Relaxed structures: amorphous Zn46Sn23Si17Ga14 oxide

A learned potential made each cell by melting and quenching, and DFT then relaxed it at 0 K.

A cell of the glass, with its volume free (Ga6O60Si7Sn9Zn19), relaxed in r2SCAN+rVV10:
101
Lattice="10.7464 0 0 0 10.7464 0 0 0 10.7464" pbc="T T T"
O 0.322 4.042 0.027
O 2.688 7.876 0.503
O 0.21 7.497 0.561
Zn 6.019 8.581 0.625
O 2.13 0.087 0.664
O 6.033 4.092 0.676
O 4.669 9.882 0.7
O 9.786 1.336 0.83
Zn 3.173 6.014 0.831
Sn 8.494 10.523 0.94
O 2.58 3.001 0.975
Sn 9.284 3.229 1.029
O 9.121 5.205 1.165
Si 1.236 3.813 1.386
O 9.932 9.584 1.828
Sn 3.044 9.509 1.88
O 1.643 5.263 2
Si 10.703 8.216 2.052
O 6.723 7.703 2.195
O 7.806 2.933 2.268
Si 6.428 3.802 2.278
O 0.259 3.001 2.388
Zn 8.179 6.39 2.355
Zn 3.426 2.273 2.545
O 4.138 5.64 2.478
O 7.617 0.097 2.794
O 5.36 2.656 2.801
O 1.35 8.652 2.805
O 9.882 7.147 2.943
O 3.692 0.43 2.995
O 6.694 5.193 3.103
Zn 5.759 0.72 3.206
Sn 5.371 6.914 3.364
O 3.902 8.355 3.361
Ga 2.715 5.17 3.584
O 2.827 3.401 4.136
O 9.996 0.581 4.224
Si 8.406 0.292 4.251
Zn 0.215 2.464 4.334
Zn 0.108 6.291 4.424
O 10.407 4.39 4.577
Zn 2.226 8.179 4.665
O 2.083 6.287 4.834
O 7.596 1.563 4.914
O 5.518 10.511 4.925
Zn 3.632 10.684 4.886
O 5.917 7.493 5.169
O 8.227 9.707 5.219
Zn 10.704 9.76 5.222
O 5.011 4.889 5.337
O 1.999 9.949 5.498
O 10.663 7.872 5.553
Sn 3.903 3.361 5.885
Ga 9.288 4.481 5.94
O 8.132 5.902 5.856
Sn 6.477 9.241 6.091
O 3.378 1.475 6.218
O 0.701 2.102 6.186
Si 7.2 2.056 6.412
Zn 9.11 7.505 6.539
O 5.635 2.418 6.613
Sn 6.2 5.973 6.584
O 8.141 3.308 6.773
Sn 1.73 0.643 7.155
O 0.019 10.31 7.229
O 2.637 4.134 7.371
O 4.485 6.644 7.42
O 7.148 7.724 7.37
O 7.55 0.914 7.517
Zn 4.766 0.85 7.72
Zn 0.66 3.333 7.696
O 10.083 4.684 7.651
O 5.545 9.809 7.731
O 6.567 4.877 8.277
Sn 2.839 5.918 8.255
O 9.323 8.395 8.311
O 3.095 10.541 8.304
Ga 8.387 4.5 8.54
Zn 4.597 8.359 8.534
Si 10.278 9.629 8.603
O 2.723 7.851 8.77
O 1.377 1.959 8.942
Ga 8.226 1.301 9.151
Ga 7.735 7.735 9.232
O 1.057 6.316 9.435
O 9.586 0.082 9.472
O 4.506 1.867 9.505
O 8.691 6.112 9.499
O 0.771 9.22 9.561
Zn 2.95 3.01 9.717
O 8.532 3.062 9.729
O 5.891 7.334 9.833
O 3.619 5.025 9.919
Zn 5.661 5.395 9.955
Si 1.542 7.85 10.032
Zn 3.599 0.14 10.121
Ga 10.242 5.882 10.541
Zn 0.654 0.898 10.558
O 7.141 0.878 10.616
Zn 5.905 2.328 10.671
O 7.838 8.927 10.685

A cell of the glass, with its volume free (Ga6O62Si7Sn10Zn19), relaxed in r2SCAN+rVV10:
104
Lattice="10.9602 0 0 0 10.9602 0 0 0 10.9602" pbc="T T T"
O 4.5 5.034 0.21
O 10.02 7.822 0.232
O 5.821 2.583 0.296
O 6.38 10.883 0.301
Sn 10.774 3.109 0.366
Sn 0.257 6.288 0.602
Sn 6.373 4.52 0.741
O 0.735 1.418 0.805
O 7.526 6.068 0.912
Si 7.752 10.144 0.872
O 7.146 8.633 0.996
O 1.225 4.379 1.327
Sn 5.036 1.035 1.417
O 3.753 7.787 1.448
Zn 3.21 4.321 1.455
O 9.432 2.993 1.874
O 3.52 2.37 2.012
Zn 5.484 8.509 2.079
O 10.115 5.694 2.205
O 1.426 6.832 2.259
O 4.426 10.273 2.255
O 8.374 10.644 2.252
Zn 8.422 6.566 2.459
O 6.239 4.347 2.707
Si 2.999 7.045 2.677
O 6.3 1.284 2.962
O 3.58 5.565 2.995
Sn 0.701 5.042 3.329
Zn 2.926 9.806 3.272
Si 9.658 2.681 3.446
O 10.787 1.531 3.549
O 0.864 9.984 3.47
Si 3.033 2.441 3.587
O 5.935 7.33 3.653
O 8.72 7.901 3.69
Ga 6.35 2.899 3.816
Ga 7.707 0.226 3.883
O 1.882 3.488 3.865
Zn 10.151 9.057 3.926
O 2.45 0.929 3.996
O 2.947 8.007 3.989
Zn 5.276 5.555 4.13
Si 0.843 0.49 4.159
O 8.283 2.176 4.215
O 10.147 3.956 4.347
O 4.415 2.69 4.387
Ga 7.184 8.23 4.652
O 6.584 9.983 4.833
O 9.228 10.577 4.869
O 0.84 5.978 5.042
O 6.457 4.091 5.322
Zn 1.575 7.82 5.448
O 0.77 0.423 5.812
O 4.057 5.013 5.897
O 10.726 8.58 5.899
O 6.291 1.655 6.103
Zn 10.816 4.744 6.149
Zn 7.856 2.809 6.155
O 7.664 7.519 6.3
O 2.749 9.421 6.267
Sn 4.894 3.132 6.354
Ga 10.14 10.532 6.462
Zn 6.12 10.736 6.558
O 3.01 2.303 6.663
Sn 2.622 0.309 6.832
O 2.365 6.992 7.115
Si 3.561 5.861 7.171
Sn 9.416 7.718 7.243
O 9.401 1.13 7.33
O 0.284 3.221 7.384
O 4.45 0.089 7.632
O 8.77 3.615 7.623
O 10.423 6.027 7.649
Zn 3.608 8.523 7.745
O 4.775 6.745 7.79
Zn 6.494 7.545 7.93
O 9.687 9.555 8.028
Si 9.903 2.498 8.057
Ga 1.955 2.914 8.094
O 2.723 4.785 8.158
O 6.641 9.518 8.188
O 5.145 3.38 8.349
O 1.56 0.869 8.427
Zn 1.16 6.21 8.563
O 8.185 6.992 8.84
Zn 8.342 10.764 8.79
O 6.809 1.002 8.889
Zn 8.862 5.101 9.06
Ga 6.492 2.67 9.447
Sn 5.339 10.555 9.413
O 4.164 8.935 9.518
O 10.04 2.238 9.634
Zn 3.875 4.101 9.678
O 2.272 2.896 9.923
O 7.413 4.149 9.977
O 10.412 4.857 10.322
O 1.685 6.83 10.259
Sn 2.011 0.839 10.405
O 3.993 0.656 10.597
O 8.858 10.29 10.641
Zn 8.145 7.477 10.713
O 1.519 9.868 10.693
Zn 2.828 8.356 10.779
Zn 10.639 9.582 10.786

A cell of the glass, with its volume free (Ga6O60Si7Sn9Zn19), relaxed in r2SCAN+rVV10:
101
Lattice="10.7356 0 0 0 10.7356 0 0 0 10.7356" pbc="T T T"
O 10.116 4.43 0.001
O 1.341 9.019 0.212
Zn 1.165 4.918 0.41
Zn 8.49 5.423 0.403
Zn 2.515 7.564 0.438
O 2.211 3.287 0.631
Si 4.452 0.086 0.653
O 9.143 9.423 0.767
O 4.26 7.005 1.086
O 5.346 1.249 1.368
Sn 1.052 1.976 1.527
O 9.779 2.297 1.571
Zn 5.498 3.102 1.601
O 7.467 6.428 1.7
O 1.891 6.058 1.801
Sn 0.094 9.301 1.783
O 4.045 9.758 1.819
Zn 5.477 8.204 1.874
O 10.161 7.297 2.084
O 1.24 0.184 2.288
O 7.281 3.5 2.275
O 6.945 9.17 2.501
Ga 8.386 7.932 2.617
Zn 6.531 0.37 2.715
Zn 3.762 5.874 2.679
O 4.811 4.293 2.962
Ga 8.879 2.84 3.121
Sn 6.819 5.219 3.236
O 1.401 2.813 3.334
O 1.443 8.658 3.298
Zn 2.842 10.113 3.302
Sn 0.941 6.737 3.391
O 9.532 9.408 3.474
O 8.047 1.194 3.713
O 8.907 4.775 3.665
O 5.53 6.8 3.669
O 5.487 1.421 4.145
O 2.683 6.269 4.379
O 8.126 7.006 4.384
Zn 4.539 3.265 4.617
Zn 0.284 9.845 4.629
Si 0.753 2.286 4.732
Zn 8.195 10.183 4.668
O 9.892 2.641 4.802
Si 9.15 5.809 4.933
O 10.705 6.252 4.981
O 1.071 0.759 5.106
Zn 7.133 2.202 5.124
O 6.669 4.072 5.052
O 3.425 10.13 5.099
Ga 5.945 7.82 5.163
O 6.433 9.574 5.245
Sn 5.045 0.323 5.762
Si 3.419 6.312 5.831
O 4.378 4.996 5.87
O 1.346 3.231 5.971
O 4.253 7.692 6.073
O 4.1 2.148 6.171
O 0.656 8.907 6.305
O 8.933 5.146 6.41
O 9.213 10.326 6.375
Ga 6.121 5.002 6.538
O 6.683 6.779 6.567
Zn 2.221 10.095 6.627
Zn 10.353 3.81 6.789
O 6.896 1.242 6.872
Ga 2.586 2.454 7.113
O 2.493 6.212 7.152
Si 10.064 9.17 7.176
Zn 8.845 1.22 7.288
O 9.169 7.837 7.372
O 4.911 10.265 7.594
O 1.968 0.936 7.895
Zn 4.159 8.462 8.023
Zn 9.74 6.114 8.1
O 9.701 2.617 8.152
O 6.245 4.526 8.243
O 0.502 5.015 8.237
O 2.848 3.784 8.413
Si 2.081 5.259 8.383
Sn 7.217 7.495 8.358
O 2.444 9.09 8.433
O 10.412 9.83 8.673
Sn 6.282 0.358 8.781
O 7.516 9.417 8.764
O 5.34 7.305 8.997
O 5.441 2.138 9.24
Si 6.201 3.57 9.512
O 8.384 6.401 9.458
Sn 1.606 10.518 9.52
O 8.184 0.951 9.629
O 2.493 5.941 9.819
Ga 8.949 10.002 9.85
Zn 3.494 2.738 10.034
Sn 9.441 2.586 10.161
Zn 4.626 6.015 10.2
O 7.63 3.553 10.26
O 5.404 10.101 10.309
O 0.336 1.166 10.426
O 3.134 0.766 10.643
O 5.087 4.167 10.603

A cell of the glass, with its volume free (Ga6O62Si7Sn10Zn19), relaxed in r2SCAN+rVV10:
104
Lattice="10.9747 0 0 0 10.9747 0 0 0 10.9747" pbc="T T T"
O 8.89 3.992 0.048
O 3.046 0.448 0.132
Sn 1.389 2.77 0.159
O 0.522 4.693 0.328
O 5.924 7.881 0.266
Sn 7.869 7.919 0.52
O 10.698 1.928 0.933
O 0.325 10.272 0.872
O 8.334 0.831 0.977
Si 6.001 2.71 1.134
Ga 9.741 5.426 1.067
O 5.218 4.133 1.179
Sn 4.142 7.897 1.172
Ga 8.985 2.623 1.328
O 5.168 1.409 1.402
Zn 10.734 8.58 1.351
O 8.032 6.229 1.604
O 2.432 6.735 1.591
Zn 6.322 5.514 1.811
O 8.851 9.029 1.83
O 2.06 2.062 1.917
O 10.862 6.817 2.048
O 4.346 9.696 1.986
Sn 3.507 0.625 2.143
Ga 0.54 0.702 2.189
O 7.241 2.853 2.204
O 9.794 4.042 2.485
Ga 8.575 10.724 2.453
O 5.172 6.886 2.743
Si 1.31 6.474 2.777
O 1.266 4.897 3.13
O 1.884 10.851 3.235
O 9.991 0.624 3.352
Zn 5.381 9.979 3.596
O 7.183 10.686 3.637
Si 10.85 4.242 3.709
Zn 6.642 1.666 3.756
O 4.746 0.905 3.879
O 1.637 7.46 3.983
Si 5.354 7.335 4.342
O 0.317 2.82 4.411
O 4.385 8.626 4.578
O 6.871 7.874 4.72
O 10.305 5.256 4.83
O 8 2.463 4.93
Zn 1.579 10.463 5.078
Sn 9.805 1.62 5.228
O 5.07 6.143 5.392
Zn 7.454 9.674 5.424
Zn 4.654 0.865 5.818
O 0.376 9.099 5.849
Sn 1.099 7.191 5.868
O 8.868 10.972 5.92
Zn 1.254 3.591 6.15
O 1.908 5.372 6.136
O 5.183 2.766 6.18
Zn 7.006 3.494 6.243
O 3.075 10.818 6.265
O 7.739 5.232 6.394
O 0.323 0.733 6.5
Zn 6.854 6.878 6.5
Zn 4.114 9.137 6.472
O 5.834 10.322 6.524
Ga 9.545 5.057 6.553
Zn 3.685 5.948 6.707
O 10.243 3.239 6.786
O 10.409 6.751 6.904
O 2.756 7.774 7.012
O 2.705 2.673 7.109
Sn 10.032 9.958 7.202
O 8.235 8.881 7.277
Si 4.227 3.139 7.463
Zn 2.079 0.881 7.628
O 5.711 7.849 7.806
O 4.362 4.654 8.01
Zn 10.45 2.066 8.262
O 7.419 3.061 8.264
Sn 6.562 9.652 8.336
O 9.416 5.198 8.581
O 4.862 2.16 8.652
Zn 1.99 8.405 8.706
O 10.912 8.861 8.713
O 9.868 0.301 8.853
O 7.098 0.565 8.913
Sn 10.29 6.961 8.9
O 2.193 10.375 8.939
Si 6.438 2.012 9.058
O 1.272 6.639 9.275
O 4.834 10.12 9.337
O 1.014 1.839 9.404
Ga 7.987 4.431 9.463
Zn 5.506 6.989 9.459
O 6.544 5.427 9.869
O 7.843 9.198 9.946
Zn 0.515 10.873 10.036
Zn 4.81 4.466 10.144
Si 3.422 10.251 10.073
Zn 8.536 0.041 10.256
O 2.907 3.885 10.433
O 6.566 2.593 10.568
O 4.017 6.36 10.593
O 3 8.762 10.667
Sn 2.15 5.709 10.753
O 9.634 7.079 10.774

A cell of the glass, with its volume free (Ga6O60Si7Sn9Zn19), relaxed in r2SCAN+rVV10:
101
Lattice="10.7548 0 0 0 10.7548 0 0 0 10.7548" pbc="T T T"
O 2.683 1.442 0.217
O 8.287 8.46 0.244
Sn 4.321 0.095 0.254
Ga 4.707 5.229 0.277
Sn 1.695 6.276 0.399
O 8.512 3.301 0.451
O 5.761 9.389 0.599
Si 7.363 9.72 0.63
O 2.836 4.646 0.689
Zn 7.644 4.984 0.704
Zn 10.292 3.626 1.188
O 0.53 0.218 1.256
O 5.542 1.399 1.329
O 10.719 5.623 1.396
Zn 4.322 8.179 1.373
Zn 1.312 9.072 1.399
O 5.771 4.861 1.735
O 3.256 9.938 1.696
O 8.253 6.24 2.027
O 2.184 7.435 1.971
Zn 5.06 3.139 2.137
O 10.121 8.214 2.183
O 7.633 10.197 2.194
Si 9.796 6.56 2.45
O 0.452 2.559 2.493
Si 0.269 0.98 2.755
Zn 6.438 6.335 2.897
Zn 6.552 0.878 3.02
O 4.984 7.513 2.987
O 3.492 2.609 3.225
Zn 3.338 0.159 3.359
O 9.609 0.559 3.366
Sn 9.057 9.38 3.482
O 6.292 2.69 3.741
Zn 3.254 7.405 3.738
O 1.439 0.496 3.778
Zn 1.736 2.993 3.971
O 10.044 6.316 3.985
O 5.029 0.456 4.438
O 7.442 8.875 4.517
O 7.155 6.22 4.681
O 3.163 9.242 4.673
Sn 4.659 2.635 4.9
O 0.302 3.847 4.998
O 10.281 9.092 4.993
O 2.456 6.312 5.052
Zn 1.334 9.719 5.147
Zn 0.583 5.831 5.23
O 4.819 4.585 5.47
Si 7.083 7.615 5.486
Zn 6.858 4.604 5.614
O 2.848 2.267 5.717
O 8.027 2.951 5.789
Sn 4.836 9.712 5.779
O 5.508 7.872 5.96
Sn 9.931 3.068 6.392
Sn 3.543 5.775 6.599
Zn 9.911 8.271 6.718
O 5.334 2.252 6.828
O 8.054 7.581 6.786
O 6.581 10.54 6.931
O 0.094 6.528 7.047
O 0.73 2.023 7.087
Si 2.124 2.848 7.05
O 2.095 4.45 7.087
O 0.888 9.566 7.06
Sn 7.232 1.663 7.15
O 3.61 10.437 7.215
O 7.156 5.091 7.456
O 9.162 1.493 7.677
O 3.17 7.628 7.718
Zn 10.486 0.155 7.955
Ga 4.291 1.205 7.985
O 9.902 4.219 8.059
O 4.627 5.633 8.243
O 2.921 2.36 8.387
Si 10.538 5.704 8.403
Ga 7.477 6.644 8.428
Sn 2.223 9.271 8.442
O 9.335 9.323 8.457
Zn 7.354 9.7 8.583
Ga 6.033 4.337 8.738
O 7.2 2.766 8.837
O 6.3 8.082 8.758
Ga 4.584 7.506 8.997
O 9.303 6.553 9.176
O 1.077 0.028 9.422
O 5.255 0.851 9.435
Zn 9.227 2.862 9.424
O 0.987 5.496 9.456
O 3.639 9.3 9.779
Ga 9.751 8.273 9.936
O 6.627 5.681 9.984
Zn 2.966 3.24 10.14
O 4.928 3.605 10.097
O 7.687 0.127 10.282
O 0.848 8.164 10.323
O 0.244 2.39 10.374
Zn 6.751 1.896 10.554
O 3.927 6.876 10.645
Si 1.12 1.069 10.665

A cell of the glass, with its volume free (Ga4O59Si7Sn10Zn19), relaxed in r2SCAN+rVV10:
99
Lattice="10.7403 0 0 0 10.7403 0 0 0 10.7403" pbc="T T T"
O 5.416 1.021 0.137
Si 9.353 5.489 0.054
Si 4.218 10.665 0.076
O 9.89 3.969 0.194
O 2.76 0.663 0.318
O 5.613 3.597 0.291
O 3.805 6.645 0.339
Zn 1.813 6.283 0.389
O 1.395 8.436 0.421
Zn 4.083 4.741 0.703
Zn 5.218 7.783 0.775
O 7.68 10.072 0.859
Si 6.04 2.219 1.049
O 7.664 2.215 1.228
O 4.505 9.562 1.236
Zn 9.093 0.861 1.618
O 8.742 5.605 1.632
O 9.55 8.17 1.723
O 2.838 3.6 1.784
Ga 0.503 9.013 1.9
O 0.932 5.55 1.964
O 0.489 0.055 2.137
Zn 8.726 3.629 2.077
Zn 2.35 0.652 2.228
O 6.507 7.482 2.231
Sn 7.885 8.979 2.536
O 5.433 2.083 2.58
O 10.231 2.488 2.766
O 5.044 4.975 2.79
Sn 1.083 3.748 2.888
Sn 10.141 6.515 2.89
Zn 4.589 9.273 3.182
O 8.737 10.643 3.307
Sn 3.985 3.346 3.436
Sn 6.624 5.898 3.497
O 0.674 7.985 3.468
O 2.895 10.089 3.626
O 2.266 2.006 3.68
Zn 10.407 0.694 3.847
O 6.387 9.615 3.84
O 7.65 4.056 3.888
O 10.361 4.853 4.015
O 8.458 7.043 3.993
Zn 6.608 2.325 4.286
O 4.101 7.656 4.314
Zn 2.318 8.253 4.286
O 2.442 4.464 4.389
Zn 2.373 0.527 5.058
O 4.912 2.854 5.078
Ga 9.134 4.135 5.225
O 6.34 6.55 5.406
Si 6.801 9.952 5.383
O 0.398 0.399 5.605
O 6.885 0.82 5.598
O 8.176 9.181 5.815
Si 1.871 4.401 5.917
Ga 4.908 7.628 5.937
O 8.859 2.474 6.025
O 0.521 3.477 5.964
Sn 8.289 7.11 6.101
O 1.478 5.939 6.204
O 1.948 8.573 6.227
O 5.593 9.364 6.313
O 8.8 5.298 6.541
O 10.265 7.76 6.523
O 3.156 0.533 6.803
Zn 4.162 2.256 6.759
Sn 10.611 1.832 6.881
Si 1.058 7.329 6.864
O 2.86 3.771 7.029
Zn 9.872 9.615 6.986
Sn 7.432 1.583 7.445
O 4.138 7.788 7.678
O 9.305 0.555 7.752
O 5.684 2.444 7.82
O 7.283 7.456 7.778
Sn 2.901 9.549 7.797
O 1.47 7.306 8.423
Zn 5.849 9.068 8.396
O 6.986 10.638 8.585
O 0.679 2.231 8.702
O 1.165 9.92 8.683
Zn 1.945 3.617 8.81
O 8.027 2.834 8.856
O 5.693 5.575 8.863
O 9.477 8.756 9
Zn 3.826 6.313 9.053
Si 6.909 6.627 9.129
Zn 6.272 3.727 9.166
O 4.198 9.955 9.328
Ga 0.353 8.166 9.65
Zn 9.621 2.551 9.776
O 2.675 4.905 9.818
O 8.087 5.75 9.812
Sn 8.46 10.195 9.804
Zn 1.084 0.55 10.033
O 6.408 7.922 9.992
O 10.564 6.453 10.373
O 9.883 0.724 10.525
